Relaxed structures from a DFT study of the C54 TiSi2(001) / 4 atomic planes of W2N (fcc metal with ordered N in half of its octahedral holes)(001) / C54 TiSi2(001) junction

They can include metastable forms and reference structures, such as a clean host or a free molecule. Learned potentials proposed many of the starting structures, and made any amorphous part.

The stack (N32Si140Ti70W64), relaxed in r2SCAN under constraints:
306
Lattice="8.3687 0 0 -4.1271 16.8184 0 0 0 41" pbc="T T F"
Si 0.685 1.23 6.501
Si 3.508 1.173 6.501
Ti 6.281 1.201 6.5
Si -0.668 3.576 6.501
Ti 2.104 3.604 6.5
Si 4.877 3.632 6.501
Si 0.701 6.035 6.501
Si 3.524 5.978 6.501
Ti 6.297 6.007 6.5
Si -0.652 8.381 6.501
Ti 2.121 8.409 6.5
Si 4.894 8.437 6.501
Ti -2.055 10.812 6.5
Si 0.717 10.84 6.501
Si 3.541 10.784 6.501
Si -0.636 13.186 6.501
Ti 2.137 13.214 6.5
Si 4.91 13.243 6.501
Ti -2.039 15.617 6.5
Si 0.734 15.645 6.501
Si 3.557 15.589 6.501
Ti 0 0 8.627
Si 2.773 0.028 8.626
Si 1.42 2.374 8.626
Ti 4.193 2.403 8.627
Si 6.965 2.431 8.626
Ti 0.016 4.805 8.627
Si 2.789 4.833 8.626
Si 5.612 4.777 8.626
Si -1.387 7.236 8.626
Si 1.436 7.18 8.626
Ti 4.209 7.208 8.627
Ti 0.033 9.611 8.627
Si 2.805 9.639 8.626
Si 5.629 9.582 8.626
Si -1.371 12.041 8.626
Si 1.453 11.985 8.626
Ti 4.225 12.013 8.627
Si -2.724 14.388 8.626
Ti 0.049 14.416 8.627
Si 2.822 14.444 8.626
Si 1.469 16.79 8.626
Si 5.604 2.345 10.747
Ti 0.012 2.409 10.738
Ti 0.022 7.218 10.734
Si 2.804 7.263 10.748
Ti 0.036 12.001 10.728
Si 6.95 0.018 10.795
Si 2.785 2.446 10.759
Si 1.435 4.776 10.757
Ti 4.203 4.811 10.757
Si 6.972 4.853 10.755
Si 5.616 7.181 10.75
Si 1.448 9.582 10.765
Ti 4.217 9.638 10.783
Si -1.391 9.662 10.776
Si -2.725 11.976 10.78
Si 2.803 12.07 10.753
Si -1.352 14.434 10.8
Si 1.467 14.351 10.798
Ti 4.23 14.404 10.803
Si -2.695 16.771 10.78
Ti 0.051 16.787 10.805
Ti 6.304 3.599 12.849
Si 0.741 13.162 12.822
Si 7.728 1.196 12.859
Ti 2.088 1.252 12.896
Si 4.844 1.274 12.863
Si 3.514 3.595 12.88
Si 0.664 3.672 12.871
Si -0.636 5.989 12.866
Ti 2.104 6.039 12.856
Si 4.888 6.057 12.865
Ti -2.05 8.377 12.878
Si 3.534 8.377 12.873
Si 0.68 8.45 12.865
Si -0.624 10.849 12.932
Ti 2.129 10.804 12.894
Si 4.865 10.906 12.939
Si 3.523 13.133 12.939
Ti -2.041 13.204 12.937
Si -3.432 15.678 12.93
Si -0.594 15.462 13.024
Ti 2.145 15.6 12.994
Ti 6.285 1.495 14.985
Si -0.735 3.84 15.01
Si 4.993 3.852 15.002
Si 0.737 5.849 14.994
Si 3.451 5.838 14.982
Si -0.641 8.563 15.031
Si 4.931 8.556 15.027
Si 0.702 10.644 15.039
Si 3.603 16.159 15.011
Si 3.46 1.235 15.078
Si 0.718 1.299 15.083
Ti 2.102 3.533 15.083
Ti 6.313 6.235 15.065
Ti 2.107 8.194 15.056
Si 3.473 10.549 15.05
Ti -2.046 10.885 15.133
Si 2.716 13.921 15.141
Si 0.738 16.08 15.139
Si -3.213 13.327 15.187
Ti -2.064 15.742 15.213
Ti 0.068 13.494 15.272
W 4.222 2.68 17.038
W 0.038 7.112 17.011
W 4.206 7.102 16.967
W -0.032 2.685 17.086
N -2.047 11.164 17.225
W 4.186 15.171 17.178
N 2.109 2.929 17.34
W 6.276 4.797 17.346
W 2.121 4.986 17.347
N 6.299 6.896 17.266
N 2.131 7.183 17.311
W -2.048 9.095 17.321
W 4.243 11.423 17.28
W -1.963 13.353 17.341
W 2.096 0.734 17.411
W 2.125 9.295 17.435
W 0.03 11.39 17.354
W 0.013 15.335 17.417
N -2.114 15.494 17.371
W 6.25 0.592 17.471
N 6.27 2.704 17.548
N 2.139 11.333 17.527
W 2.057 13.361 17.556
N 2.134 15.39 17.678
W 0.002 4.913 19.034
W 4.211 4.911 19.053
W -0.012 9.143 19.099
W 4.266 9.16 19.059
W -0.001 0.682 19.156
W 4.156 0.708 19.199
N 0.012 7.029 19.19
N 4.213 7.04 19.167
W 4.251 13.324 19.248
N -0.008 2.806 19.317
N 4.199 2.813 19.293
W -2.068 11.222 19.344
W 0.012 13.334 19.322
W 2.089 2.787 19.431
W 2.114 7.024 19.371
W 6.298 6.979 19.368
N 4.219 15.427 19.42
N 0.012 11.231 19.532
N 4.21 11.233 19.474
W -2.038 15.426 19.492
W 6.285 2.775 19.568
W 2.11 11.29 19.573
N 0.053 15.44 19.6
W 2.131 15.439 19.711
W 2.103 4.903 20.983
W 2.123 9.094 21.013
W 2.082 0.762 21.191
N 0.02 4.915 21.234
W 6.295 4.936 21.164
W -2.069 9.107 21.168
W 6.277 0.734 21.316
N 4.193 4.917 21.271
N 0.025 9.138 21.309
N 4.213 9.137 21.271
W 2.141 13.301 21.307
W -2.066 13.362 21.321
N 0.005 0.716 21.418
N 4.167 0.71 21.442
W -0.034 7.028 21.389
W 4.254 7.023 21.375
N 0.03 13.307 21.519
N 4.231 13.3 21.468
W 0.005 2.848 21.568
W 4.199 2.85 21.556
W 0.004 11.19 21.689
W 4.242 11.186 21.656
W 0.04 15.422 21.74
W 4.25 15.425 21.653
N 2.11 4.983 23.017
W 2.114 7.01 22.957
N 2.114 9.032 23.04
N 2.098 0.846 23.235
W 2.112 2.967 23.229
W 6.265 2.855 23.321
N 6.279 4.881 23.289
W 6.291 7.012 23.271
N -2.06 9.138 23.305
W 2.118 11.042 23.275
N 6.279 0.594 23.402
W -2.058 11.173 23.382
N 2.124 13.165 23.362
N -2.054 13.438 23.425
W 2.142 15.336 23.358
W -2.049 15.538 23.366
W 0.043 5.175 23.491
W 4.165 5.185 23.536
W 4.185 8.852 23.52
W 0.02 0.856 23.643
W 0.052 8.843 23.559
W 4.167 0.84 23.678
W 0.033 13.224 23.727
W 4.227 13.215 23.677
Ti 6.291 4.668 25.52
Si -0.613 7.004 25.457
Si 4.833 7.042 25.458
Ti -2.072 9.376 25.538
Ti 6.279 0.006 25.615
Si 4.901 2.328 25.612
Si 7.694 2.32 25.61
Ti 2.11 7.03 25.594
Si 4.889 11.748 25.643
Ti -2.06 14.069 25.63
Ti 2.081 1.988 25.673
Si 0.756 4.433 25.699
Si 3.396 4.401 25.702
Si 3.448 9.646 25.701
Si 0.84 9.682 25.7
Si -0.681 11.736 25.65
Ti 2.136 12.123 25.666
Si 0.812 14.473 25.719
Si 3.505 14.453 25.71
Si -0.731 16.45 25.698
Si -3.403 16.471 25.696
Si 4.867 4.683 27.749
Si 3.538 7.002 27.746
Ti 6.293 7.037 27.682
Si 0.68 7.067 27.745
Si 3.511 2.188 27.823
Ti 6.285 2.2 27.788
Si 0.646 2.269 27.822
Si -0.665 4.591 27.754
Ti 2.09 4.63 27.819
Si -0.639 9.386 27.756
Ti 2.128 9.437 27.83
Si 4.877 9.479 27.759
Si 3.563 11.807 27.829
Ti -2.069 11.873 27.805
Si 0.709 11.888 27.83
Si -0.635 14.204 27.824
Ti 2.148 14.22 27.84
Si -3.48 14.284 27.827
Si 3.574 16.614 27.82
Ti -2.057 16.673 27.836
Si 0.726 16.691 27.816
Si 5.592 0.997 29.931
Si 2.774 1.083 29.942
Si 1.418 3.394 29.93
Ti 4.195 3.447 29.911
Si 6.949 3.482 29.91
Ti 0.014 5.832 29.906
Si 5.624 5.807 29.887
Si 2.79 5.892 29.911
Si 1.427 8.175 29.915
Ti 4.203 8.237 29.909
Si -1.404 8.264 29.889
Ti 0.024 10.625 29.914
Si 5.637 10.588 29.915
Si 2.8 10.676 29.935
Si 1.446 12.995 29.946
Si -1.372 13.079 29.938
Si -2.72 15.41 29.935
Ti 0.047 15.449 29.932
Si 2.813 15.488 29.934
Ti -0.004 1.032 29.952
Ti 4.224 13.043 29.955
Si 1.408 1.002 32.063
Ti 4.181 1.03 32.061
Si 6.954 1.058 32.063
Ti 0.005 3.432 32.061
Si 5.601 3.404 32.063
Si 2.778 3.461 32.063
Si 1.425 5.807 32.063
Ti 4.197 5.835 32.061
Si -1.399 5.863 32.063
Ti 0.021 8.238 32.061
Si 5.617 8.209 32.063
Si 2.794 8.266 32.063
Si 1.441 10.612 32.063
Ti 4.214 10.64 32.061
Si -1.382 10.668 32.063
Si -2.735 13.015 32.063
Ti 0.038 13.043 32.061
Si 2.81 13.071 32.063
Si 1.457 15.417 32.063
Ti 4.23 15.446 32.061
Si -1.366 15.474 32.063
Ti 2.093 2.231 34.188
Si 7.689 2.203 34.187
Si 4.866 2.259 34.187
Si 3.513 4.605 34.187
Ti 6.285 4.634 34.188
Si 0.69 4.662 34.187
Si -0.663 7.008 34.187
Ti 2.109 7.036 34.188
Si 4.882 7.065 34.187
Ti -2.067 9.439 34.188
Si 3.529 9.411 34.187
Si 0.706 9.467 34.187
Si -0.647 11.813 34.187
Ti 2.126 11.842 34.188
Si 4.898 11.87 34.187
Ti -2.051 14.244 34.188
Si 3.545 14.216 34.187
Si 0.722 14.272 34.187
Si -0.631 16.619 34.187
Ti 2.142 16.647 34.188
Si -3.454 16.675 34.187

The stack (N32Si140Ti70W64), relaxed in r2SCAN under constraints:
306
Lattice="8.3687 0 0 -4.1271 16.8184 0 0 0 41" pbc="T T F"
Si 0.685 1.23 6.501
Si 3.508 1.173 6.501
Ti 6.281 1.201 6.5
Si -0.668 3.576 6.501
Ti 2.104 3.604 6.5
Si 4.877 3.632 6.501
Si 0.701 6.035 6.501
Si 3.524 5.978 6.501
Ti 6.297 6.007 6.5
Si -0.652 8.381 6.501
Ti 2.121 8.409 6.5
Si 4.894 8.437 6.501
Ti -2.055 10.812 6.5
Si 0.717 10.84 6.501
Si 3.541 10.784 6.501
Si -0.636 13.186 6.501
Ti 2.137 13.214 6.5
Si 4.91 13.243 6.501
Ti -2.039 15.617 6.5
Si 0.734 15.645 6.501
Si 3.557 15.589 6.501
Ti 0 0 8.627
Si 2.773 0.028 8.626
Si 1.42 2.374 8.626
Ti 4.193 2.403 8.627
Si 6.965 2.431 8.626
Ti 0.016 4.805 8.627
Si 2.789 4.833 8.626
Si 5.612 4.777 8.626
Si -1.387 7.236 8.626
Si 1.436 7.18 8.626
Ti 4.209 7.208 8.627
Ti 0.033 9.611 8.627
Si 2.805 9.639 8.626
Si 5.629 9.582 8.626
Si -1.371 12.041 8.626
Si 1.453 11.985 8.626
Ti 4.225 12.013 8.627
Si -2.724 14.388 8.626
Ti 0.049 14.416 8.627
Si 2.822 14.444 8.626
Si 1.469 16.79 8.626
Si 5.599 2.346 10.745
Ti 0.009 2.399 10.734
Ti 0.025 7.207 10.731
Si 5.62 7.172 10.749
Si 2.802 7.259 10.741
Si 6.956 0.034 10.76
Si 2.781 2.432 10.754
Si 1.435 4.762 10.751
Ti 4.2 4.801 10.754
Si 6.967 4.84 10.75
Si 1.447 9.574 10.757
Ti 4.223 9.625 10.775
Si -1.39 9.662 10.773
Si -2.717 11.985 10.802
Ti 0.044 12.012 10.78
Si 2.82 12.074 10.776
Si -1.377 14.444 10.803
Si 1.456 14.356 10.778
Ti 4.233 14.417 10.784
Si -2.703 16.766 10.779
Ti 0.052 16.801 10.778
Ti 6.3 3.577 12.847
Ti 2.099 6.033 12.842
Ti 2.089 1.232 12.9
Si 4.866 1.244 12.868
Si 7.721 1.165 12.867
Si 0.672 3.637 12.862
Si 3.519 3.561 12.866
Si -0.643 5.972 12.854
Si 4.88 6.048 12.858
Si 0.677 8.447 12.859
Si 3.535 8.365 12.862
Ti 6.312 8.377 12.884
Si -0.635 10.773 12.931
Ti 2.115 10.813 12.865
Si 4.887 10.866 12.934
Si 0.706 13.248 12.944
Si 3.565 13.184 12.946
Si -0.618 15.567 12.943
Ti 2.157 15.618 12.872
Si -3.461 15.661 12.939
Ti -2.049 13.216 13.009
Ti 6.293 1.464 15.036
Si -0.72 3.791 14.979
Si 4.971 3.807 14.977
Si 0.747 5.8 14.967
Si 3.435 5.785 14.965
Ti 6.306 6.185 15.044
Ti 2.106 8.13 15.031
Si 4.931 8.515 15.047
Si 0.785 10.607 14.99
Si 3.41 10.57 14.989
Si 3.484 15.825 14.999
Si 0.857 15.856 14.994
Si 0.68 1.11 15.068
Si 3.477 1.099 15.072
Ti 2.093 3.413 15.065
Si -0.657 8.508 15.05
Ti 2.134 13.216 15.094
Ti -2.052 10.863 15.159
Si -0.587 13.207 15.239
Si 4.858 13.243 15.237
Ti -2.046 15.575 15.172
W 0.001 2.586 17.027
W 4.194 2.597 17.003
W 0.037 7.038 16.997
W 4.198 7.03 16.969
W 4.187 11.408 17.136
N 6.296 6.809 17.249
W 0.065 11.392 17.185
W 0.075 15.074 17.159
W 4.206 15.08 17.205
N 2.1 2.806 17.324
W 6.284 4.712 17.302
W 2.116 4.897 17.289
N 2.125 7.078 17.339
W -2.082 9.059 17.344
W 2.108 0.579 17.363
N 6.278 2.559 17.39
W 2.151 9.198 17.427
N -2.073 11.093 17.374
W -2.05 13.237 17.422
N -2.036 15.359 17.407
W 6.268 0.457 17.481
N 2.135 11.214 17.654
W 2.139 13.239 17.732
N 2.135 15.265 17.675
W 0.002 4.813 18.933
W 4.201 4.816 18.924
W 0.033 9.051 19.045
W 0.024 0.592 19.133
W 4.151 0.592 19.126
W 4.214 9.05 19.103
N 0.024 2.729 19.24
N 0.049 6.912 19.19
N 4.215 6.903 19.191
N 4.199 2.729 19.254
W 6.315 6.904 19.338
W -0.002 13.238 19.305
W 4.268 13.228 19.318
W 2.115 2.692 19.43
W 2.135 6.996 19.412
N 0.05 11.117 19.422
N 4.22 11.118 19.383
N 0.05 15.342 19.432
W 6.291 2.688 19.45
W -2.046 11.155 19.493
W -2.049 15.341 19.544
N 4.23 15.339 19.454
W 2.134 11.137 19.683
W 2.142 15.316 19.708
W -2.048 8.972 21.04
W 6.277 0.691 21.147
N 0.033 4.821 21.067
N 4.217 4.825 21.059
W 2.094 0.611 21.234
W 6.307 4.85 21.193
N 0.022 9.029 21.234
W 2.118 8.988 21.222
W 2.145 4.795 21.251
W -2.052 13.195 21.312
N 0.004 0.631 21.384
N 4.183 0.641 21.367
W 0.048 6.915 21.381
W 4.263 6.905 21.409
N 4.242 9.016 21.354
W 2.13 13.24 21.352
W 0.057 2.753 21.473
W 4.21 2.766 21.504
N 0.031 13.235 21.502
N 4.231 13.228 21.522
W 0.043 11.115 21.621
W 4.23 11.096 21.607
W 0.002 15.352 21.644
W 4.266 15.346 21.654
N -2.06 8.937 23.062
N 6.269 0.735 23.166
W 6.313 2.822 23.198
W 0.186 4.981 23.238
W 2.173 6.923 23.201
W 2.068 2.696 23.323
N 6.428 4.848 23.343
W 4.28 4.939 23.276
W 6.374 6.911 23.257
N 2.182 9.083 23.323
W -2.074 10.951 23.298
W 2.147 11.125 23.321
W 2.136 15.473 23.318
N 2.057 0.539 23.36
N 2.226 4.773 23.373
W 0.053 8.852 23.429
N -2.08 13.082 23.385
N 2.114 13.373 23.425
W -2.066 15.29 23.365
W -0.048 0.783 23.648
W 4.192 0.796 23.6
W 4.258 8.76 23.583
W 0.013 13.18 23.677
W 4.209 13.174 23.709
Si 0.693 7.011 25.264
Si 0.458 2.51 25.518
Ti 2.103 4.607 25.502
Ti -1.087 5.044 25.497
Si 3.343 7.029 25.46
Ti 2.046 9.398 25.53
Ti 1.993 0.037 25.577
Si 3.463 2.239 25.612
Si -0.717 9.754 25.609
Si 0.687 11.757 25.639
Ti -2.101 12.137 25.629
Ti 2.057 14.09 25.618
Ti 6.138 1.978 25.688
Si 4.73 4.283 25.733
Si 4.891 9.868 25.659
Si 3.398 11.783 25.651
Si -3.455 14.48 25.693
Si -0.734 14.456 25.69
Si 0.732 16.444 25.665
Si 3.375 16.459 25.68
Si 6.001 7.545 25.753
Si 0.517 4.552 27.644
Si -0.795 6.854 27.667
Ti 1.979 7.026 27.667
Si 4.691 7.059 27.745
Ti -2.139 9.376 27.739
Si 0.602 9.456 27.732
Ti 1.987 2.149 27.752
Si 4.723 2.224 27.828
Si 7.597 2.197 27.766
Si 3.374 4.534 27.769
Si 3.456 9.357 27.753
Si -0.688 11.786 27.809
Ti 2.035 11.848 27.81
Si 4.816 11.872 27.816
Ti -2.121 14.188 27.815
Si 3.469 14.183 27.809
Si 0.623 14.254 27.815
Si -0.704 16.573 27.787
Ti 2.032 16.637 27.821
Si -3.554 16.667 27.789
Ti 6.126 4.548 27.852
Si 1.294 5.732 29.824
Ti -0.099 8.17 29.847
Si 1.305 0.96 29.909
Ti 4.074 0.986 29.936
Si 6.865 1.054 29.913
Si 5.489 3.347 29.937
Ti -0.1 3.408 29.89
Si 2.647 3.416 29.899
Ti 4.089 5.794 29.88
Si 6.865 5.842 29.896
Si 5.516 8.14 29.887
Si 2.673 8.226 29.868
Si -1.492 10.638 29.89
Si 1.342 10.559 29.903
Ti 4.104 10.601 29.896
Si -2.836 12.97 29.932
Ti -0.062 13.013 29.937
Si 2.712 13.062 29.921
Si 1.362 15.385 29.92
Ti 4.13 15.425 29.912
Si -1.474 15.46 29.909
Ti -0.109 0.992 32.041
Si 2.663 1.021 32.042
Si 5.487 0.964 32.042
Si 1.31 3.367 32.042
Ti 4.083 3.395 32.041
Si 6.856 3.423 32.042
Ti -0.093 5.798 32.041
Si 2.68 5.826 32.042
Si 5.503 5.77 32.042
Si -1.496 8.229 32.042
Si 1.327 8.172 32.042
Ti 4.099 8.2 32.041
Ti -0.077 10.603 32.041
Si 2.696 10.631 32.042
Si 5.519 10.575 32.042
Si -1.48 13.034 32.042
Si 1.343 12.977 32.042
Ti 4.116 13.006 32.041
Si -2.833 15.38 32.042
Ti -0.06 15.408 32.041
Si 2.712 15.436 32.042
Si 0.575 2.222 34.166
Si 3.398 2.166 34.166
Ti 6.171 2.194 34.168
Si -0.778 4.568 34.166
Ti 1.995 4.596 34.168
Si 4.768 4.625 34.166
Si 0.592 7.027 34.166
Si 3.415 6.971 34.166
Ti 6.188 6.999 34.168
Si -0.761 9.373 34.166
Ti 2.011 9.402 34.168
Si 4.784 9.43 34.166
Ti -2.165 11.804 34.168
Si 0.608 11.833 34.166
Si 3.431 11.776 34.166
Si -0.745 14.179 34.166
Ti 2.028 14.207 34.168
Si 4.801 14.235 34.166
Ti -2.148 16.61 34.168
Si 0.624 16.638 34.166
Si 3.448 16.581 34.166

The stack (N32Si140Ti70W64), relaxed in r2SCAN under constraints:
306
Lattice="8.3687 0 0 -4.1271 16.8184 0 0 0 41" pbc="T T F"
Si 0.685 1.23 6.501
Si 3.508 1.173 6.501
Ti 6.281 1.201 6.5
Si -0.668 3.576 6.501
Ti 2.104 3.604 6.5
Si 4.877 3.632 6.501
Si 0.701 6.035 6.501
Si 3.524 5.978 6.501
Ti 6.297 6.007 6.5
Si -0.652 8.381 6.501
Ti 2.121 8.409 6.5
Si 4.894 8.437 6.501
Ti -2.055 10.812 6.5
Si 0.717 10.84 6.501
Si 3.541 10.784 6.501
Si -0.636 13.186 6.501
Ti 2.137 13.214 6.5
Si 4.91 13.243 6.501
Ti -2.039 15.617 6.5
Si 0.734 15.645 6.501
Si 3.557 15.589 6.501
Ti 0 0 8.627
Si 2.773 0.028 8.626
Si 1.42 2.374 8.626
Ti 4.193 2.403 8.627
Si 6.965 2.431 8.626
Ti 0.016 4.805 8.627
Si 2.789 4.833 8.626
Si 5.612 4.777 8.626
Si -1.387 7.236 8.626
Si 1.436 7.18 8.626
Ti 4.209 7.208 8.627
Ti 0.033 9.611 8.627
Si 2.805 9.639 8.626
Si 5.629 9.582 8.626
Si -1.371 12.041 8.626
Si 1.453 11.985 8.626
Ti 4.225 12.013 8.627
Si -2.724 14.388 8.626
Ti 0.049 14.416 8.627
Si 2.822 14.444 8.626
Si 1.469 16.79 8.626
Ti 0.012 2.41 10.74
Ti 0.021 7.219 10.73
Si 5.616 7.182 10.749
Si 2.803 7.264 10.744
Ti 0.036 12.002 10.728
Si 6.951 0.021 10.797
Si 5.605 2.348 10.75
Si 2.785 2.447 10.759
Si 1.435 4.776 10.756
Ti 4.203 4.813 10.757
Si 6.971 4.853 10.756
Si 1.448 9.582 10.762
Ti 4.217 9.639 10.78
Si -1.391 9.663 10.774
Si -2.726 11.979 10.78
Si 2.803 12.071 10.753
Si -1.352 14.435 10.801
Si 1.466 14.352 10.799
Ti 4.23 14.406 10.806
Si -2.695 16.77 10.783
Ti 0.053 16.789 10.808
Si 0.742 13.162 12.823
Si 7.723 1.199 12.868
Ti 2.088 1.255 12.897
Si 4.848 1.277 12.872
Si 3.516 3.597 12.88
Ti 6.304 3.601 12.856
Si 0.666 3.673 12.871
Si -0.636 5.994 12.864
Ti 2.105 6.041 12.851
Si 4.89 6.058 12.864
Ti -2.052 8.378 12.875
Si 3.536 8.38 12.867
Si 0.674 8.453 12.857
Si -0.627 10.848 12.931
Ti 2.129 10.801 12.888
Si 4.869 10.902 12.937
Si 3.522 13.133 12.941
Ti -2.041 13.202 12.939
Si -3.437 15.681 12.934
Si -0.591 15.464 13.026
Ti 2.146 15.602 12.995
Ti 6.285 1.528 15.02
Si -0.728 3.864 15.011
Si 4.984 3.876 15.001
Si 0.747 5.865 14.987
Si 3.444 5.855 14.984
Ti 2.103 8.198 15.025
Si -0.647 8.556 15.031
Si 4.931 8.551 15.031
Si 0.704 10.644 15.033
Si 3.468 10.556 15.044
Si 3.592 16.169 15.022
Si 3.457 1.234 15.08
Si 0.729 1.297 15.082
Ti 2.103 3.53 15.076
Ti 6.312 6.238 15.064
Ti -2.048 10.881 15.136
Si 2.716 13.921 15.136
Si 0.738 16.078 15.139
Si -3.215 13.318 15.19
Ti -2.062 15.734 15.213
Ti 0.078 13.469 15.28
W 4.204 2.688 17.029
W 0.054 7.104 17.012
W 4.194 7.104 16.981
W -0.013 2.692 17.077
N -2.049 11.151 17.242
W 4.189 15.144 17.168
W 2.143 4.977 17.344
N 6.294 6.882 17.274
W -2.052 9.091 17.338
W 0.035 11.366 17.335
W 4.239 11.404 17.263
W -1.961 13.334 17.346
W 2.1 0.726 17.414
N 2.113 2.897 17.372
W 6.271 4.797 17.361
N 2.133 7.138 17.389
W 2.144 9.269 17.4
W 0.015 15.318 17.413
N -2.112 15.474 17.358
W 6.263 0.56 17.484
N 6.269 2.677 17.472
W 2.065 13.327 17.547
N 2.142 11.305 17.577
N 2.139 15.365 17.665
W 0.031 4.907 18.977
W 0.015 9.12 19.044
W 4.245 9.136 19.044
W 4.176 4.903 19.072
W 0.014 0.664 19.16
W 4.146 0.697 19.181
N 0.048 7.014 19.204
N 4.209 7.028 19.212
N 0.023 2.804 19.297
N 4.196 2.805 19.286
W 0.035 13.308 19.306
W 4.232 13.298 19.258
W 6.303 6.997 19.365
W -2.055 11.219 19.358
N 4.232 15.405 19.399
W 6.297 2.746 19.5
W 2.106 2.804 19.477
W 2.139 7.025 19.45
N 0.048 11.196 19.508
N 4.21 11.197 19.46
W -2.024 15.424 19.475
W 2.129 11.239 19.634
N 0.065 15.419 19.594
W 2.143 15.376 19.691
W 6.306 4.936 21.015
N 0.015 4.891 21.113
W -2.049 9.071 21.071
W 2.101 0.688 21.231
W 6.278 0.743 21.225
W 2.104 4.887 21.228
N 0.034 9.113 21.195
N 4.239 9.111 21.238
W -2.059 13.284 21.246
N 4.216 4.904 21.31
W 2.136 9.089 21.349
W 2.146 13.313 21.339
N 0.013 0.685 21.425
N 4.182 0.685 21.412
W 0.046 7.001 21.399
W 4.216 7.012 21.446
W 0.062 2.792 21.526
W 4.193 2.827 21.549
N 0.032 13.294 21.501
N 4.24 13.281 21.492
W 4.27 15.404 21.637
W 0.065 11.188 21.66
W 4.204 11.172 21.657
W 0.053 15.401 21.731
N 6.31 4.948 23.04
N -2.061 9.007 23.129
W 6.313 2.935 23.219
W 6.385 6.984 23.161
N 2.096 0.593 23.333
N 6.309 0.821 23.262
W 2.108 2.764 23.291
N 2.193 4.834 23.345
W 0.065 4.99 23.295
W -2.063 11.042 23.305
N -2.052 13.175 23.299
W 2.179 15.507 23.348
W 2.041 6.973 23.361
W 0.046 8.941 23.368
W 4.21 8.905 23.435
W 2.133 11.217 23.368
N 2.156 13.426 23.431
W -2.062 15.327 23.363
W 4.26 5.165 23.541
N 2.13 9.157 23.466
W 4.216 0.79 23.63
W 0.009 0.794 23.68
W 0.024 13.196 23.694
W 4.259 13.197 23.724
Ti 0.002 6.838 25.426
Ti 2.142 4.567 25.493
Si 3.294 6.978 25.516
Si 0.754 2.246 25.628
Si 3.475 2.183 25.624
Si -0.658 4.22 25.565
Si 5.735 6.375 25.571
Ti 2.13 9.419 25.569
Ti 2.138 14.057 25.642
Ti -2.022 16.763 25.633
Ti 6.292 1.939 25.67
Si 4.863 4.125 25.677
Si -0.621 9.656 25.674
Si 4.976 9.739 25.663
Si 0.728 11.743 25.674
Si 3.52 11.747 25.674
Ti -2.021 12.086 25.692
Si -3.357 14.434 25.724
Si -0.671 14.424 25.721
Si 0.803 16.424 25.694
Si 3.472 16.412 25.705
Ti 6.304 4.693 27.709
Si 0.672 4.829 27.679
Ti 2.121 2.22 27.809
Si 7.727 2.198 27.83
Si 4.856 2.276 27.834
Si 3.521 4.611 27.77
Ti 2.122 7.091 27.767
Si 4.927 7.161 27.764
Si 0.709 9.443 27.775
Si 3.579 9.392 27.769
Ti -2.048 9.493 27.817
Ti 2.134 11.916 27.831
Si 4.913 11.914 27.841
Si 3.56 14.237 27.842
Si 0.717 14.3 27.842
Si -0.585 16.621 27.836
Si -3.435 16.698 27.827
Ti 2.146 16.693 27.847
Si -0.66 7.131 27.883
Si -0.591 11.84 27.852
Ti -2.023 14.252 27.858
Si 1.424 1.029 29.947
Ti 0.028 3.504 29.896
Si 2.776 3.525 29.922
Si 5.626 3.454 29.907
Si -1.386 5.941 29.907
Si 1.433 5.858 29.904
Ti 4.22 5.888 29.899
Si 2.806 8.315 29.926
Si 1.472 10.631 29.931
Si -1.367 10.711 29.944
Ti 4.232 10.654 29.926
Si 1.479 15.441 29.949
Ti 4.247 15.481 29.949
Ti 4.196 1.066 29.965
Si 6.972 1.128 29.954
Si 5.648 8.222 29.952
Ti 0.046 8.291 29.978
Si -2.722 13.03 29.962
Ti 0.06 13.075 29.976
Si 2.834 13.113 29.957
Si -1.353 15.518 29.951
Si 5.612 1.044 32.08
Ti 0.016 1.072 32.079
Si 2.788 1.101 32.08
Si 1.435 3.447 32.08
Ti 4.208 3.475 32.079
Si 6.981 3.503 32.08
Si 5.628 5.85 32.08
Ti 0.032 5.878 32.079
Si 2.805 5.906 32.08
Si -1.371 8.309 32.08
Si 1.452 8.252 32.08
Ti 4.225 8.28 32.079
Ti 0.048 10.683 32.079
Si 2.821 10.711 32.08
Si 5.644 10.655 32.08
Si -1.355 13.114 32.08
Si 1.468 13.057 32.08
Ti 4.241 13.086 32.079
Si -2.708 15.46 32.08
Ti 0.065 15.488 32.079
Si 2.838 15.516 32.08
Si 3.524 2.246 34.204
Si 0.7 2.302 34.204
Ti 6.296 2.274 34.205
Si -0.653 4.648 34.204
Ti 2.12 4.676 34.205
Si 4.893 4.705 34.204
Si 0.717 7.107 34.204
Si 3.54 7.051 34.204
Ti 6.313 7.079 34.205
Si -0.636 9.453 34.204
Ti 2.137 9.482 34.205
Si 4.909 9.51 34.204
Ti -2.04 11.884 34.205
Si 0.733 11.913 34.204
Si 3.556 11.856 34.204
Si -3.443 14.315 34.204
Si -0.62 14.259 34.204
Ti 2.153 14.287 34.205
Ti -2.023 16.69 34.205
Si 0.749 16.718 34.204
Si 3.573 16.661 34.204
